Relaxed structures from a DFT study of CHCCCHCC adsorbed on Ru(10-11)

They can include metastable forms and reference structures, such as a clean host or a free molecule. Learned potentials proposed many of the starting structures, and made any amorphous part.

A slab (C6H2Ru56), relaxed in rev-vdW-DF2 with the first 28 atoms held:
64
Lattice="9.7555 0 0 -4.8777 9.4871 0 0 0 22.5" pbc="T T F"
Ru 3.493 0 6
Ru 8.371 1.355 6
Ru 3.493 2.711 6
Ru -1.385 4.066 6
Ru 3.493 5.421 6
Ru -1.385 6.777 6
Ru 3.493 8.132 6
Ru 0.866 0 6.343
Ru 5.743 1.355 6.343
Ru 0.866 2.711 6.343
Ru 5.744 4.066 6.343
Ru 0.866 5.421 6.343
Ru 5.744 6.777 6.343
Ru 0.866 8.132 6.343
Ru 7.241 0 8.058
Ru 2.363 1.355 8.058
Ru 7.241 2.711 8.058
Ru 2.363 4.066 8.058
Ru -2.515 5.421 8.058
Ru 2.363 6.777 8.058
Ru -2.515 8.132 8.058
Ru 4.614 0 8.401
Ru -0.264 1.355 8.401
Ru 4.614 2.711 8.401
Ru -0.264 4.066 8.401
Ru 4.614 5.421 8.401
Ru -0.264 6.777 8.401
Ru 4.614 8.132 8.401
Ru 6.118 1.351 10.114
Ru 1.234 2.712 10.121
Ru 1.237 8.149 10.117
Ru 1.219 0.002 10.152
Ru 6.099 4.056 10.162
Ru 1.23 5.419 10.164
Ru 6.124 6.792 10.156
Ru 8.354 0.011 10.485
Ru 3.479 1.363 10.481
Ru -1.398 2.722 10.484
Ru 3.47 4.072 10.479
Ru -1.416 5.429 10.461
Ru 3.49 6.776 10.476
Ru -1.376 8.147 10.471
Ru 5.003 0.011 12.134
Ru 0.136 1.357 12.14
Ru 5.002 8.142 12.144
Ru 4.962 2.704 12.185
Ru 0.121 4.087 12.187
Ru 5.04 5.44 12.17
Ru 0.196 6.765 12.18
Ru 2.342 0.007 12.425
Ru 7.21 1.336 12.408
Ru 2.347 8.152 12.415
Ru 2.297 2.652 12.501
Ru 7.258 3.993 12.548
Ru 2.398 5.48 12.516
Ru -2.51 6.897 12.504
C -0.793 5.496 13.395
C 4.359 3.958 13.732
C 2.958 4.027 13.912
C 5.562 4.577 13.981
C -2.037 5.532 13.98
C 6.806 4.634 14.637
H 2.479 4.117 14.899
H 7.069 4.029 15.511

A slab (C6H2Ru56), relaxed in rev-vdW-DF2 with the first 28 atoms held:
64
Lattice="9.7555 0 0 -4.8777 9.4871 0 0 0 22.5" pbc="T T F"
Ru 3.493 0 6
Ru 8.371 1.355 6
Ru 3.493 2.711 6
Ru -1.385 4.066 6
Ru 3.493 5.421 6
Ru -1.385 6.777 6
Ru 3.493 8.132 6
Ru 0.866 0 6.343
Ru 5.743 1.355 6.343
Ru 0.866 2.711 6.343
Ru 5.744 4.066 6.343
Ru 0.866 5.421 6.343
Ru 5.744 6.777 6.343
Ru 0.866 8.132 6.343
Ru 7.241 0 8.058
Ru 2.363 1.355 8.058
Ru 7.241 2.711 8.058
Ru 2.363 4.066 8.058
Ru -2.515 5.421 8.058
Ru 2.363 6.777 8.058
Ru -2.515 8.132 8.058
Ru 4.614 0 8.401
Ru -0.264 1.355 8.401
Ru 4.614 2.711 8.401
Ru -0.264 4.066 8.401
Ru 4.614 5.421 8.401
Ru -0.264 6.777 8.401
Ru 4.614 8.132 8.401
Ru 1.231 0.017 10.142
Ru 6.092 1.35 10.086
Ru 1.224 2.725 10.13
Ru 6.116 4.04 10.144
Ru 1.215 5.43 10.115
Ru 6.104 6.794 10.136
Ru 1.205 8.14 10.103
Ru 3.466 1.378 10.488
Ru 8.361 2.68 10.506
Ru 3.462 4.068 10.459
Ru -1.411 5.427 10.465
Ru 3.467 6.787 10.495
Ru -1.423 8.142 10.472
Ru 3.475 9.486 10.511
Ru 5.035 0.012 12.124
Ru 0.151 4.097 12.126
Ru 5.042 5.407 12.137
Ru 0.118 6.786 12.124
Ru 0.124 1.36 12.235
Ru 5.018 2.707 12.205
Ru 4.998 8.097 12.256
Ru 7.283 4.084 12.43
Ru -2.501 6.775 12.433
Ru -2.495 9.481 12.429
Ru 7.221 1.415 12.535
Ru 2.369 2.657 12.502
Ru 2.323 5.442 12.529
Ru 2.33 8.139 12.497
C 3.764 3.924 13.395
C 8.706 0.885 13.937
C 3.992 5.202 13.88
C 3.87 7.625 13.942
C 3.767 8.98 13.853
C 3.405 6.36 14.461
H 8.825 1.427 14.884
H 2.775 6.321 15.358

A slab (C6H2Ru56), relaxed in rev-vdW-DF2 with the first 28 atoms held:
64
Lattice="9.7555 0 0 -4.8777 9.4871 0 0 0 22.5" pbc="T T F"
Ru 3.493 0 6
Ru 8.371 1.355 6
Ru 3.493 2.711 6
Ru -1.385 4.066 6
Ru 3.493 5.421 6
Ru -1.385 6.777 6
Ru 3.493 8.132 6
Ru 0.866 0 6.343
Ru 5.743 1.355 6.343
Ru 0.866 2.711 6.343
Ru 5.744 4.066 6.343
Ru 0.866 5.421 6.343
Ru 5.744 6.777 6.343
Ru 0.866 8.132 6.343
Ru 7.241 0 8.058
Ru 2.363 1.355 8.058
Ru 7.241 2.711 8.058
Ru 2.363 4.066 8.058
Ru -2.515 5.421 8.058
Ru 2.363 6.777 8.058
Ru -2.515 8.132 8.058
Ru 4.614 0 8.401
Ru -0.264 1.355 8.401
Ru 4.614 2.711 8.401
Ru -0.264 4.066 8.401
Ru 4.614 5.421 8.401
Ru -0.264 6.777 8.401
Ru 4.614 8.132 8.401
Ru 1.211 0.007 10.149
Ru 1.232 2.707 10.118
Ru 6.092 4.069 10.146
Ru 1.235 5.414 10.125
Ru 1.247 8.155 10.128
Ru 6.093 1.365 10.154
Ru 6.112 6.779 10.169
Ru -1.428 5.417 10.45
Ru 8.372 0.004 10.489
Ru 3.465 1.363 10.493
Ru 8.346 2.726 10.497
Ru 3.49 4.075 10.486
Ru 3.478 6.782 10.471
Ru -1.413 8.147 10.464
Ru 5.007 0.01 12.136
Ru 0.125 1.355 12.139
Ru 0.122 6.81 12.087
Ru 5.036 2.737 12.153
Ru 0.102 4.036 12.166
Ru 5.027 5.437 12.21
Ru 5.038 8.111 12.223
Ru 2.365 0.035 12.426
Ru 7.216 1.365 12.431
Ru 2.337 2.679 12.408
Ru 7.289 4.055 12.526
Ru 2.345 5.331 12.483
Ru 2.305 8.249 12.489
Ru -2.472 6.784 12.567
C -0.857 5.423 13.435
C 4.075 6.779 13.683
C 0.402 5.873 13.86
C 2.678 6.818 13.906
C 5.44 6.791 13.92
C 1.684 5.913 14.503
H 5.913 6.818 14.912
H 1.918 5.284 15.369

A slab (C6H2Ru56), relaxed in rev-vdW-DF2 with the first 28 atoms held:
64
Lattice="9.7555 0 0 -4.8777 9.4871 0 0 0 22.5" pbc="T T F"
Ru 3.493 0 6
Ru 8.371 1.355 6
Ru 3.493 2.711 6
Ru -1.385 4.066 6
Ru 3.493 5.421 6
Ru -1.385 6.777 6
Ru 3.493 8.132 6
Ru 0.866 0 6.343
Ru 5.743 1.355 6.343
Ru 0.866 2.711 6.343
Ru 5.744 4.066 6.343
Ru 0.866 5.421 6.343
Ru 5.744 6.777 6.343
Ru 0.866 8.132 6.343
Ru 7.241 0 8.058
Ru 2.363 1.355 8.058
Ru 7.241 2.711 8.058
Ru 2.363 4.066 8.058
Ru -2.515 5.421 8.058
Ru 2.363 6.777 8.058
Ru -2.515 8.132 8.058
Ru 4.614 0 8.401
Ru -0.264 1.355 8.401
Ru 4.614 2.711 8.401
Ru -0.264 4.066 8.401
Ru 4.614 5.421 8.401
Ru -0.264 6.777 8.401
Ru 4.614 8.132 8.401
Ru 6.108 1.346 10.13
Ru 1.208 2.726 10.088
Ru 6.11 4.061 10.147
Ru 1.216 5.418 10.111
Ru 6.103 6.782 10.146
Ru 1.193 8.124 10.079
Ru 1.223 0.017 10.168
Ru 3.477 1.388 10.503
Ru 8.352 2.695 10.495
Ru 3.471 4.061 10.503
Ru -1.413 5.416 10.474
Ru 3.464 6.779 10.497
Ru -1.419 8.138 10.46
Ru 3.456 9.48 10.47
Ru 0.174 4.07 12.13
Ru 0.151 6.774 12.124
Ru 0.139 9.474 12.123
Ru 0.153 1.373 12.219
Ru 5.005 2.712 12.221
Ru 5.024 5.425 12.18
Ru 5.035 8.126 12.22
Ru 7.272 4.068 12.427
Ru -2.469 6.783 12.426
Ru -2.469 9.477 12.438
Ru 7.259 1.412 12.497
Ru 2.358 2.674 12.547
Ru 2.39 5.464 12.542
Ru 2.268 8.148 12.483
C 8.664 0.167 13.404
C 3.855 3.194 13.94
C 3.873 4.59 13.852
C 3.866 5.944 13.939
C 3.714 8.363 13.905
C 4.425 7.216 14.347
H 3.96 2.652 14.888
H 5.217 7.261 15.105
